Relaxed structures from a DFT study of Re on Hf's site in free-standing monolayer 1T-HfS2

They can include metastable forms and reference structures, such as a clean host or a free molecule. Learned potentials proposed many of the starting structures, and made any amorphous part.

A slab (Hf35ReS72, charge -1, net moment 2 μB), relaxed in HSE06:
108
Lattice="21.8967 0 0 -10.9484 18.9631 0 0 0 19" pbc="T T F"
S 1.753 0.969 8.023
S 5.458 1.038 8.044
S 12.778 13.717 8.044
S -7.29 16.851 8.027
S 10.985 16.96 8.021
S 9.121 1.05 8.065
S 20.149 1.009 8.102
S 12.781 1.053 8.076
S 16.449 1.051 8.092
S -0.026 4.168 8.083
S 3.603 4.176 8.07
S 7.285 4.207 8.056
S 10.943 4.214 8.069
S 14.598 4.214 8.075
S 18.263 4.192 8.093
S -1.818 7.353 8.086
S 1.805 7.353 8.078
S 5.454 7.368 8.07
S 9.116 7.38 8.062
S 12.771 7.379 8.069
S 16.427 7.368 8.077
S -3.643 10.527 8.07
S 0.006 10.525 8.078
S 3.646 10.538 8.075
S 14.6 10.539 8.065
S 7.295 10.556 8.072
S 10.948 10.552 8.057
S -5.468 13.694 8.058
S -1.816 13.691 8.068
S 1.837 13.696 8.079
S 5.484 13.723 8.08
S 9.133 13.754 8.072
S -3.645 16.851 8.058
S 0.011 16.855 8.071
S 3.672 16.86 8.086
S 7.325 16.901 8.083
Re -0.001 -0.002 9.5
Hf 7.274 0 9.489
Hf 10.949 0.001 9.501
Hf 14.623 0.001 9.511
Hf 18.314 0.012 9.545
Hf 1.718 2.978 9.5
Hf 5.422 3.143 9.465
Hf 20.096 3.096 9.546
Hf 9.102 3.159 9.494
Hf 12.769 3.16 9.503
Hf 16.431 3.155 9.507
Hf -3.637 6.299 9.513
Hf 0.011 6.27 9.537
Hf 3.612 6.255 9.499
Hf 7.273 6.319 9.482
Hf 10.936 6.329 9.495
Hf 14.596 6.324 9.503
Hf -5.474 9.481 9.501
Hf -1.817 9.463 9.508
Hf 1.835 9.46 9.517
Hf 5.474 9.482 9.5
Hf 9.113 9.504 9.483
Hf 12.764 9.501 9.495
Hf -3.649 12.64 9.497
Hf 0.012 12.636 9.506
Hf 3.674 12.644 9.518
Hf -7.311 12.664 9.489
Hf 7.337 12.708 9.501
Hf 10.937 12.695 9.465
Hf -5.484 15.808 9.493
Hf -1.822 15.803 9.497
Hf 1.845 15.805 9.508
Hf 5.524 15.819 9.537
Hf -9.148 15.867 9.455
Hf 9.229 15.988 9.5
Hf -7.368 18.95 9.455
S 3.622 2.062 10.917
S 7.276 2.102 10.915
S 10.938 2.109 10.931
S 14.593 2.112 10.941
S 1.815 5.208 10.929
S 5.465 5.241 10.921
S 9.11 5.269 10.922
S 12.764 5.273 10.932
S 16.416 5.268 10.942
S -3.652 8.424 10.937
S 0.001 8.413 10.944
S 3.653 8.408 10.928
S 7.302 8.426 10.924
S 10.941 8.439 10.923
S 14.591 8.436 10.931
S -5.479 11.596 10.925
S -1.823 11.585 10.932
S 1.832 11.584 10.939
S 5.494 11.595 10.929
S 9.143 11.61 10.923
S 12.766 11.611 10.916
S -3.65 14.75 10.925
S 0.005 14.75 10.932
S -7.314 14.772 10.908
S 3.663 14.756 10.945
S 7.346 14.788 10.93
S 10.974 14.796 10.918
S -5.501 17.911 10.908
S -1.833 17.911 10.925
S 1.827 17.914 10.937
S -9.202 17.955 10.901
S -0.036 2.004 10.979
S 18.239 2.112 10.973
S -1.829 5.247 10.958
S 5.489 17.925 10.958
S 9.194 17.993 10.979

A slab (Hf35ReS72, charge -2, net moment 1 μB), relaxed in r2SCAN+rVV10:
108
Lattice="21.7999 0 0 -10.8999 18.8793 0 0 0 19" pbc="T T F"
S 10.929 16.819 7.913
S 1.671 0.947 8.041
S 5.411 1.027 8.035
S 9.07 1.035 8.045
S 12.725 1.036 8.049
S 20.049 0.997 8.025
S -0.012 4.167 8.041
S 3.587 4.161 8.039
S 7.249 4.185 8.03
S 10.895 4.188 8.035
S 14.539 4.186 8.034
S 18.191 4.167 8.039
S -1.808 7.327 8.046
S 5.43 7.335 8.044
S 9.074 7.342 8.032
S 12.715 7.341 8.034
S 16.356 7.333 8.036
S -3.629 10.486 8.041
S 7.26 10.509 8.045
S 10.897 10.5 8.024
S 14.535 10.491 8.032
S -5.451 13.643 8.037
S -1.815 13.634 8.05
S 9.092 13.693 8.04
S 12.716 13.656 8.018
S -7.282 16.784 8.021
S -3.645 16.775 8.045
S 16.388 1.029 8.055
S 1.803 7.328 8.05
S 0.004 10.484 8.052
S 3.631 10.496 8.053
S 1.828 13.637 8.059
S 5.46 13.665 8.064
S 0.006 16.774 8.051
S 3.662 16.776 8.066
S 7.298 16.806 8.052
Hf 5.401 3.115 9.446
Hf 10.883 12.658 9.432
Hf -7.412 18.864 9.447
Hf 1.733 3.013 9.466
Hf 20.029 3.039 9.498
Hf 9.067 3.133 9.463
Hf 12.729 3.13 9.465
Hf 16.388 3.103 9.455
Hf -0.003 6.244 9.502
Hf 3.608 6.252 9.477
Hf 7.248 6.288 9.461
Hf 10.896 6.296 9.464
Hf 14.542 6.281 9.466
Hf 18.179 6.251 9.471
Hf -1.818 9.424 9.484
Hf 1.823 9.426 9.492
Hf 16.343 9.441 9.472
Hf 5.46 9.459 9.478
Hf 9.076 9.469 9.456
Hf 12.71 9.463 9.462
Hf -3.648 12.591 9.482
Hf 0.009 12.59 9.489
Hf 3.665 12.603 9.503
Hf 14.5 12.63 9.465
Hf 7.32 12.683 9.484
Hf -5.498 15.748 9.492
Hf -1.827 15.739 9.488
Hf 1.847 15.746 9.497
Hf 5.53 15.767 9.54
Hf 12.628 15.834 9.459
Hf 9.22 15.974 9.494
Re 10.739 18.682 9.469
Hf -3.682 18.87 9.478
Hf 0.011 18.874 9.479
Hf 3.712 18.874 9.489
Hf 7.456 18.854 9.513
S -0.034 1.934 10.902
S 3.596 2.069 10.901
S 7.242 2.097 10.902
S 10.894 2.101 10.908
S 14.543 2.105 10.915
S 18.183 2.097 10.934
S -1.819 5.213 10.915
S 1.804 5.187 10.908
S 5.44 5.221 10.901
S 9.074 5.24 10.898
S 12.713 5.242 10.901
S 16.35 5.232 10.903
S -3.638 8.377 10.905
S -0.001 8.377 10.92
S 3.635 8.371 10.911
S 7.271 8.387 10.904
S 10.895 8.395 10.897
S 14.526 8.389 10.901
S -5.461 11.537 10.903
S -1.82 11.532 10.914
S 1.821 11.533 10.922
S 5.469 11.54 10.916
S 9.104 11.552 10.903
S 12.704 11.55 10.893
S -7.294 14.696 10.901
S -3.644 14.684 10.915
S -0.001 14.685 10.92
S 3.644 14.689 10.938
S 7.312 14.715 10.936
S 10.914 14.713 10.919
S -5.499 17.838 10.905
S -1.832 17.834 10.913
S 1.82 17.838 10.921
S 5.475 17.847 10.945
S -9.198 17.851 10.908
S 9.091 17.86 11.087

A slab (Hf35ReS72, charge -2, net moment 1 μB), relaxed in r2SCAN+rVV10:
108
Lattice="21.7999 0 0 -10.8999 18.8793 0 0 0 19" pbc="T T F"
S 20.003 1.052 7.923
S 1.664 1.01 8.12
S 5.392 1.034 8.114
S 9.066 1.038 8.104
S 12.728 1.033 8.095
S 16.395 1.024 8.074
S 0.015 4.179 8.087
S 3.606 4.183 8.108
S 7.253 4.191 8.095
S 10.899 4.189 8.088
S 14.546 4.188 8.072
S 18.201 4.179 8.07
S -1.801 7.336 8.104
S 1.807 7.335 8.117
S 5.436 7.34 8.11
S 9.077 7.344 8.098
S 12.72 7.345 8.089
S 16.364 7.343 8.093
S -3.632 10.497 8.11
S -0.005 10.491 8.118
S 3.628 10.493 8.115
S 7.261 10.499 8.112
S 10.896 10.501 8.098
S 14.531 10.508 8.103
S -1.827 13.642 8.12
S 1.815 13.641 8.12
S -5.465 13.66 8.117
S 5.454 13.651 8.122
S 9.08 13.664 8.115
S 12.698 13.688 8.116
S -7.315 16.807 8.123
S -3.662 16.781 8.118
S -0.003 16.776 8.112
S 3.654 16.77 8.11
S 7.297 16.779 8.094
S 10.854 16.907 8.118
Hf 7.216 0.004 9.541
Hf 10.919 0.003 9.536
Hf 14.638 0.004 9.529
Hf 18.429 0.006 9.511
Hf 20.077 2.95 9.501
Hf 1.75 3.06 9.534
Hf 5.408 3.126 9.52
Hf 9.077 3.136 9.521
Hf 12.751 3.128 9.508
Hf 16.429 3.096 9.469
Hf 18.207 6.214 9.526
Hf 3.605 6.262 9.548
Hf 7.254 6.286 9.53
Hf 10.91 6.287 9.519
Hf 14.565 6.272 9.511
Hf 5.448 9.444 9.544
Hf 16.353 9.426 9.535
Hf 9.083 9.454 9.531
Hf 12.721 9.451 9.523
Hf 10.893 12.634 9.525
Hf 14.501 12.628 9.541
Hf 3.473 0.01 9.565
Re 21.568 0.083 9.559
Hf -0.02 6.236 9.569
Hf -1.826 9.418 9.554
Hf 1.809 9.424 9.551
Hf -3.655 12.594 9.556
Hf -0.003 12.59 9.555
Hf 3.646 12.601 9.553
Hf 7.284 12.631 9.551
Hf -1.834 15.748 9.557
Hf -5.505 15.763 9.575
Hf 1.834 15.754 9.558
Hf 5.495 15.781 9.581
Hf 9.121 15.845 9.552
Hf 12.624 15.86 9.574
S 14.566 2.105 10.947
S 12.727 5.237 10.949
S 16.36 5.215 10.945
S 0.001 2.028 11.019
S 3.609 2.099 10.987
S 7.253 2.105 10.967
S 10.907 2.106 10.959
S 18.204 2.08 10.96
S -1.812 5.198 10.963
S 1.809 5.217 10.986
S 5.446 5.234 10.972
S 9.085 5.241 10.959
S -3.641 8.375 10.966
S -0.005 8.383 10.986
S 3.631 8.384 10.982
S 7.269 8.387 10.973
S 10.903 8.388 10.961
S 14.53 8.381 10.96
S -5.47 11.542 10.972
S -1.827 11.539 10.983
S 1.815 11.539 10.984
S 5.453 11.539 10.984
S 9.09 11.541 10.977
S 12.705 11.543 10.97
S -7.309 14.71 10.985
S -3.653 14.696 10.988
S -0.005 14.693 10.985
S 3.64 14.693 10.991
S 7.284 14.696 10.996
S 10.89 14.698 10.997
S -1.831 17.846 10.972
S 1.83 17.847 10.968
S -9.243 17.914 10.986
S -5.5 17.855 10.983
S 5.502 17.852 10.97
S 9.136 17.836 11.077

A slab (Hf35ReS72, charge -2, net moment 3 μB), relaxed in r2SCAN+rVV10:
108
Lattice="21.7999 0 0 -10.8999 18.8793 0 0 0 19" pbc="T T F"
S 1.707 1.033 8.021
S 20.086 1.032 8.02
S -0.003 4.207 8.027
S 3.609 4.191 8.038
S 18.183 4.191 8.039
S -0.003 10.5 8.048
S 5.392 1.032 8.067
S 9.066 1.04 8.068
S 12.729 1.04 8.068
S 16.401 1.032 8.067
S 7.25 4.19 8.056
S 10.897 4.191 8.054
S 14.543 4.19 8.057
S -1.817 7.349 8.051
S 1.81 7.349 8.051
S 5.443 7.344 8.054
S 9.077 7.341 8.062
S 12.717 7.341 8.062
S 16.351 7.344 8.056
S -3.64 10.501 8.06
S 3.633 10.501 8.06
S 7.268 10.499 8.057
S 10.897 10.494 8.067
S 14.526 10.498 8.059
S -1.827 13.649 8.064
S 1.82 13.648 8.064
S -5.468 13.655 8.073
S 5.461 13.655 8.073
S 9.091 13.664 8.078
S 12.703 13.663 8.079
S -7.319 16.788 8.073
S -3.663 16.78 8.067
S -0.003 16.782 8.067
S 3.657 16.78 8.067
S 7.312 16.788 8.073
S 10.897 16.874 8.091
Hf 3.432 0.001 9.501
Hf 7.191 0.002 9.5
Hf 10.897 0.002 9.5
Hf 14.602 0.001 9.5
Hf 18.359 0.001 9.5
Re 21.797 0 9.5
Hf -1.781 3.105 9.461
Hf 1.775 3.105 9.463
Hf 5.41 3.12 9.47
Hf 9.069 3.134 9.487
Hf 12.724 3.135 9.488
Hf 16.384 3.121 9.472
Hf -3.624 6.283 9.492
Hf -0.003 6.288 9.494
Hf 3.619 6.283 9.491
Hf 7.252 6.285 9.498
Hf 10.897 6.289 9.499
Hf 14.541 6.285 9.499
Hf -1.821 9.443 9.494
Hf 1.815 9.443 9.493
Hf 5.447 9.441 9.497
Hf 9.079 9.439 9.501
Hf 12.714 9.439 9.502
Hf 16.347 9.441 9.499
Hf -3.648 12.597 9.497
Hf -0.003 12.594 9.497
Hf 3.642 12.597 9.498
Hf 7.276 12.599 9.504
Hf 10.897 12.595 9.502
Hf 14.518 12.599 9.506
Hf -1.831 15.748 9.511
Hf 1.825 15.748 9.511
Hf -5.49 15.762 9.529
Hf 5.484 15.762 9.528
Hf 9.119 15.777 9.538
Hf 12.675 15.777 9.537
S -0.003 2.008 10.908
S 3.582 2.095 10.927
S 7.237 2.103 10.932
S 10.897 2.101 10.931
S 14.556 2.102 10.932
S 18.212 2.095 10.926
S -1.808 5.22 10.919
S 1.803 5.221 10.919
S 5.432 5.229 10.923
S 9.073 5.235 10.932
S 12.72 5.235 10.932
S 16.361 5.229 10.925
S -3.632 8.385 10.938
S -0.003 8.389 10.928
S 3.626 8.385 10.937
S 7.26 8.381 10.935
S 10.896 8.383 10.947
S 14.533 8.381 10.936
S -5.456 11.538 10.941
S -1.823 11.541 10.934
S 1.817 11.541 10.933
S 5.451 11.538 10.941
S 9.083 11.532 10.944
S 12.71 11.533 10.946
S -3.649 14.691 10.941
S -0.003 14.69 10.943
S 3.643 14.691 10.941
S -5.507 17.85 10.933
S -1.834 17.841 10.931
S 1.829 17.841 10.931
S 5.501 17.85 10.932
S -7.29 14.69 10.96
S 7.284 14.69 10.96
S 10.897 14.674 10.971
S -9.192 17.849 10.98
S 9.185 17.849 10.98

A slab (Hf35ReS72, charge -2, net moment 1 μB), relaxed in HSE06:
108
Lattice="21.8967 0 0 -10.9484 18.9631 0 0 0 19" pbc="T T F"
S 20.077 1.051 7.929
S 5.416 1.04 8.139
S 9.107 1.042 8.127
S 12.783 1.035 8.118
S 16.464 1.024 8.093
S 0.024 4.195 8.118
S 3.625 4.205 8.139
S 7.289 4.211 8.12
S 10.949 4.207 8.11
S 14.611 4.205 8.091
S 18.293 4.192 8.093
S -1.802 7.366 8.135
S 1.816 7.366 8.15
S 5.463 7.374 8.138
S 9.119 7.376 8.122
S 12.779 7.376 8.109
S 16.442 7.374 8.117
S -3.645 10.543 8.137
S -0.004 10.535 8.148
S 3.644 10.538 8.145
S 7.294 10.545 8.138
S 10.945 10.545 8.12
S 14.599 10.555 8.127
S -5.488 13.722 8.144
S -1.835 13.701 8.148
S 1.822 13.699 8.148
S 9.119 13.721 8.14
S 12.754 13.751 8.139
S -0.004 16.847 8.138
S 3.668 16.84 8.136
S 7.327 16.844 8.119
S -7.348 16.884 8.149
S -3.679 16.854 8.144
S 1.666 1.028 8.157
S 5.477 13.707 8.151
S 10.889 17.007 8.158
Hf 14.704 0.004 9.548
Hf 18.518 0.009 9.524
Hf 20.198 2.922 9.523
Hf 5.435 3.142 9.54
Hf 9.121 3.148 9.54
Hf 12.813 3.14 9.525
Hf 16.515 3.107 9.479
Hf 18.297 6.227 9.548
Hf 10.963 6.312 9.537
Hf 14.635 6.296 9.525
Hf 12.782 9.489 9.54
Hf 10.945 12.685 9.541
Hf 3.481 0.016 9.59
Hf 7.246 0.005 9.561
Hf 10.968 0.002 9.557
Re 21.654 0.141 9.585
Hf 1.756 3.077 9.57
Hf -0.02 6.258 9.602
Hf 3.622 6.29 9.574
Hf 7.29 6.313 9.553
Hf -1.834 9.456 9.582
Hf 1.816 9.464 9.577
Hf 5.471 9.482 9.568
Hf 9.126 9.492 9.553
Hf 16.43 9.463 9.556
Hf -3.672 12.649 9.58
Hf -0.004 12.644 9.581
Hf 3.66 12.657 9.578
Hf 7.312 12.68 9.575
Hf 14.566 12.685 9.561
Hf -5.531 15.835 9.6
Hf -1.843 15.818 9.58
Hf 1.841 15.823 9.583
Hf 5.518 15.851 9.603
Hf 9.161 15.902 9.571
Hf 12.674 15.941 9.589
S 3.635 2.109 11.01
S 7.289 2.114 10.984
S 10.958 2.115 10.974
S 14.634 2.114 10.958
S 18.285 2.084 10.972
S -1.818 5.212 10.983
S 1.823 5.246 11.015
S 16.434 5.232 10.957
S 5.476 5.257 10.993
S 9.13 5.263 10.976
S 12.787 5.259 10.962
S -3.658 8.409 10.985
S -0.004 8.42 11.01
S 3.651 8.424 11.005
S 7.305 8.424 10.992
S 10.955 8.424 10.976
S 14.595 8.415 10.974
S -5.496 11.593 10.989
S -1.836 11.589 11.005
S 1.823 11.589 11.006
S 5.478 11.589 11.005
S 9.133 11.591 10.993
S 12.761 11.592 10.983
S -7.347 14.778 11
S -3.67 14.761 11.008
S -0.007 14.758 11.005
S 3.654 14.756 11.011
S 7.317 14.76 11.015
S 10.939 14.76 11.01
S -5.523 17.935 11
S -1.84 17.926 10.989
S 1.838 17.926 10.985
S 5.526 17.931 10.983
S -9.296 18.009 10.989
S 0.017 2.05 11.07
S 9.184 17.924 11.071

A slab (Hf35ReS72, charge +2, net moment 1 μB), relaxed in HSE06:
108
Lattice="21.8967 0 0 -10.9484 18.9631 0 0 0 19" pbc="T T F"
S 10.95 16.905 7.969
S 16.472 1.05 8.106
S 5.426 1.05 8.11
S 9.11 1.063 8.103
S 12.787 1.063 8.101
S 7.281 4.21 8.124
S 10.948 4.217 8.119
S 14.616 4.21 8.121
S -1.819 7.358 8.107
S 1.822 7.357 8.108
S 5.473 7.368 8.111
S 9.123 7.381 8.125
S 12.774 7.382 8.124
S 16.425 7.369 8.109
S -3.657 10.528 8.087
S 0.001 10.527 8.076
S 3.659 10.527 8.087
S 7.314 10.543 8.108
S 14.584 10.543 8.108
S 10.949 10.564 8.139
S -5.496 13.7 8.092
S -1.829 13.704 8.064
S 1.83 13.703 8.063
S 5.497 13.699 8.09
S -7.35 16.848 8.14
S 7.352 16.848 8.137
S -3.659 16.881 8.079
S 0 16.876 8.075
S 3.66 16.88 8.076
S 1.682 0.993 8.194
S 20.216 0.993 8.191
S 0.002 4.188 8.183
S 3.59 4.173 8.159
S 18.309 4.174 8.156
S 9.144 13.763 8.151
S 12.754 13.763 8.152
Re 10.948 18.685 9.192
Hf 7.318 0.022 9.543
Hf 10.949 0.014 9.531
Hf 14.581 0.022 9.539
Hf 12.778 3.17 9.549
Hf 0 6.349 9.547
Hf 3.652 6.316 9.535
Hf 18.246 6.316 9.532
Hf -5.459 9.463 9.541
Hf -1.823 9.486 9.518
Hf 1.824 9.486 9.519
Hf 5.461 9.464 9.541
Hf -3.634 12.637 9.497
Hf 0.001 12.637 9.489
Hf 3.635 12.637 9.496
Hf 7.274 12.588 9.53
Hf 14.624 12.588 9.532
Hf -5.416 15.804 9.492
Hf -1.808 15.803 9.499
Hf 1.809 15.804 9.498
Hf 5.418 15.805 9.488
Hf 18.204 -0.002 9.561
Hf 5.455 3.176 9.558
Hf 9.121 3.17 9.552
Hf 16.443 3.176 9.553
Hf 7.302 6.318 9.555
Hf 10.949 6.315 9.553
Hf 14.597 6.318 9.553
Hf 9.129 9.469 9.565
Hf 12.769 9.469 9.565
Hf 10.949 12.63 9.592
Hf -7.254 18.961 9.564
Hf -1.774 3.195 9.696
Hf 1.774 3.195 9.699
Hf -8.998 15.722 9.678
Hf 9 15.722 9.676
S -9.347 18.01 10.842
S 9.347 18.01 10.841
S 0 1.931 10.919
S -1.821 11.602 10.937
S 1.823 11.603 10.937
S -3.646 14.755 10.937
S 0.001 14.752 10.931
S 3.648 14.755 10.935
S 1.833 17.904 10.949
S 3.644 2.066 11.005
S 7.288 2.1 10.976
S 10.95 2.102 10.97
S 14.611 2.1 10.973
S 18.253 2.066 11.001
S -1.819 5.296 11.027
S 1.82 5.296 11.029
S 5.462 5.267 10.985
S 9.121 5.268 10.986
S 12.778 5.267 10.985
S 16.436 5.266 10.982
S -3.642 8.434 10.964
S 0.001 8.447 10.966
S 3.643 8.435 10.965
S 7.29 8.434 10.979
S 10.949 8.432 10.993
S 14.608 8.434 10.978
S -5.464 11.606 10.961
S 5.466 11.606 10.961
S 9.11 11.604 10.99
S 12.788 11.604 10.991
S -7.253 14.759 11.031
S 7.254 14.76 11.029
S 10.948 14.8 10.993
S -5.492 17.895 10.973
S -1.83 17.904 10.951
S 5.494 17.895 10.97

A slab (Hf35ReS72, charge +1, net moment 4 μB), relaxed in HSE06:
108
Lattice="21.8967 0 0 -10.9484 18.9631 0 0 0 19" pbc="T T F"
S 1.736 1.003 8.08
S 5.449 1.047 8.067
S 16.448 1.048 8.068
S 20.161 1.004 8.082
S 9.117 1.052 8.068
S 12.781 1.052 8.069
S 0 4.197 8.063
S 3.631 4.197 8.065
S 7.292 4.211 8.066
S 10.949 4.214 8.068
S 14.604 4.212 8.067
S 18.266 4.197 8.066
S -1.821 7.367 8.067
S 1.821 7.367 8.066
S 5.469 7.372 8.067
S 9.123 7.377 8.068
S 12.775 7.377 8.069
S 16.428 7.372 8.068
S -3.65 10.536 8.066
S 0 10.534 8.065
S 3.651 10.537 8.067
S 7.301 10.544 8.069
S 10.949 10.544 8.068
S 14.597 10.544 8.069
S -5.481 13.704 8.068
S -1.827 13.699 8.066
S 1.828 13.699 8.067
S 5.482 13.706 8.07
S 9.132 13.722 8.071
S 12.766 13.722 8.07
S -7.317 16.866 8.066
S -3.659 16.859 8.067
S 0.001 16.858 8.067
S 3.661 16.859 8.07
S 7.318 16.866 8.068
S 10.948 16.958 8.085
Re 0.001 -0.001 9.496
Hf 3.604 -0.001 9.499
Hf 7.283 0 9.499
Hf 10.948 0 9.5
Hf 14.614 0.001 9.5
Hf 18.292 0.001 9.501
Hf -1.803 3.123 9.499
Hf 1.801 3.124 9.497
Hf 5.461 3.153 9.493
Hf 9.119 3.158 9.498
Hf 12.776 3.158 9.499
Hf 16.433 3.155 9.492
Hf -3.642 6.308 9.498
Hf 0 6.309 9.503
Hf 3.642 6.308 9.497
Hf 7.294 6.318 9.498
Hf 10.948 6.321 9.501
Hf 14.602 6.319 9.499
Hf -5.474 9.482 9.499
Hf -1.825 9.478 9.498
Hf 1.825 9.478 9.498
Hf 5.474 9.482 9.499
Hf 9.123 9.485 9.5
Hf 12.773 9.486 9.5
Hf -3.653 12.645 9.498
Hf 0 12.643 9.497
Hf 3.654 12.645 9.5
Hf -7.306 12.655 9.5
Hf 7.307 12.655 9.499
Hf 10.948 12.655 9.497
Hf -9.145 15.838 9.503
Hf -5.486 15.811 9.503
Hf -1.829 15.806 9.5
Hf 1.829 15.806 9.501
Hf 5.486 15.811 9.507
Hf 9.143 15.84 9.506
S 0 2.004 10.913
S 3.631 2.097 10.931
S 7.288 2.105 10.93
S 10.947 2.106 10.932
S 14.608 2.106 10.931
S 18.264 2.098 10.933
S -1.818 5.242 10.93
S 1.818 5.242 10.929
S 5.467 5.259 10.929
S 9.12 5.265 10.931
S 12.775 5.265 10.932
S 16.429 5.259 10.93
S -3.648 8.42 10.929
S 0 8.42 10.93
S 3.648 8.42 10.929
S 7.298 8.427 10.931
S 10.948 8.429 10.933
S 14.599 8.427 10.932
S -5.479 11.592 10.93
S -1.826 11.587 10.929
S 1.825 11.587 10.93
S 5.48 11.592 10.931
S 9.126 11.596 10.932
S 12.77 11.596 10.932
S -0.001 14.749 10.93
S -7.317 14.766 10.933
S -3.657 14.752 10.931
S 3.656 14.752 10.933
S 7.317 14.765 10.934
S 10.949 14.766 10.937
S -5.5 17.915 10.93
S -1.833 17.911 10.93
S 1.831 17.912 10.931
S 5.499 17.916 10.933
S -9.214 17.961 10.916
S 9.214 17.961 10.917

A slab (Hf35ReS72, charge +1, net moment 2 μB), relaxed in HSE06:
108
Lattice="21.8967 0 0 -10.9484 18.9631 0 0 0 19" pbc="T T F"
S 16.456 1.05 8.041
S 18.253 4.207 8.026
S -1.825 7.364 8.041
S -3.655 10.534 8.048
S 0.004 10.528 8.042
S -1.826 13.697 8.042
S 1.837 13.696 8.045
S 0.005 16.862 8.046
S 3.669 16.858 8.047
S 1.738 0.967 8.092
S 5.436 1.046 8.102
S 20.191 1.004 8.053
S 9.116 1.06 8.066
S 12.782 1.058 8.053
S 0.04 4.177 8.06
S 3.614 4.16 8.094
S 7.282 4.209 8.091
S 10.943 4.219 8.073
S 14.602 4.217 8.055
S 1.834 7.352 8.06
S 5.469 7.357 8.08
S 9.117 7.378 8.089
S 12.768 7.383 8.076
S 16.422 7.375 8.057
S 3.662 10.528 8.061
S 7.305 10.541 8.082
S 10.945 10.555 8.091
S 14.588 10.552 8.073
S -5.492 13.707 8.061
S 5.495 13.701 8.066
S 9.142 13.743 8.101
S 12.76 13.746 8.099
S -7.337 16.891 8.099
S -3.663 16.866 8.058
S 7.339 16.851 8.07
S 10.949 16.997 8.154
Re 0.085 0.068 9.435
Hf 20.057 3.151 9.423
Hf 7.315 0.002 9.495
Hf 10.961 0 9.486
Hf 14.613 0.003 9.472
Hf 18.282 -0.002 9.473
Hf 5.484 3.151 9.533
Hf 9.132 3.163 9.51
Hf 12.778 3.162 9.492
Hf 16.423 3.155 9.473
Hf -0.021 6.327 9.469
Hf 3.661 6.332 9.502
Hf 7.305 6.319 9.526
Hf 10.953 6.325 9.513
Hf 14.598 6.324 9.495
Hf 18.242 6.321 9.486
Hf -5.477 9.484 9.491
Hf -1.826 9.487 9.474
Hf 1.824 9.482 9.476
Hf 5.479 9.49 9.509
Hf 9.128 9.485 9.523
Hf 12.772 9.487 9.513
Hf -3.646 12.642 9.476
Hf 0.007 12.644 9.469
Hf 3.654 12.645 9.485
Hf 14.594 12.644 9.512
Hf 7.308 12.65 9.505
Hf 10.946 12.655 9.526
Hf -5.464 15.794 9.488
Hf -1.815 15.803 9.473
Hf 1.832 15.804 9.476
Hf 5.478 15.812 9.488
Hf 1.828 3.195 9.558
Hf -9.118 15.815 9.562
Hf 9.12 15.832 9.569
Hf -7.274 18.938 9.589
S -0.046 1.948 10.888
S 7.301 2.096 10.947
S 10.958 2.101 10.926
S 14.618 2.103 10.912
S 18.284 2.105 10.895
S -1.818 5.232 10.893
S 5.459 5.264 10.949
S 9.126 5.263 10.948
S 12.783 5.263 10.931
S 16.435 5.256 10.913
S -3.641 8.423 10.912
S -0.001 8.414 10.906
S 3.635 8.414 10.93
S 7.292 8.431 10.947
S 10.952 8.431 10.948
S 14.607 8.429 10.93
S -5.467 11.597 10.922
S -1.82 11.588 10.905
S 1.824 11.585 10.908
S 5.474 11.596 10.932
S 12.778 11.6 10.948
S 0.005 14.749 10.904
S -3.646 14.752 10.912
S 3.657 14.756 10.914
S -1.819 17.904 10.917
S 1.842 17.911 10.908
S 5.509 17.928 10.909
S -9.22 17.993 10.925
S 9.25 18.013 10.876
S 3.62 2.104 10.966
S 1.792 5.238 10.952
S 9.121 11.602 10.95
S -7.291 14.77 10.953
S 7.302 14.775 10.954
S 10.95 14.774 10.974
S -5.465 17.896 10.959
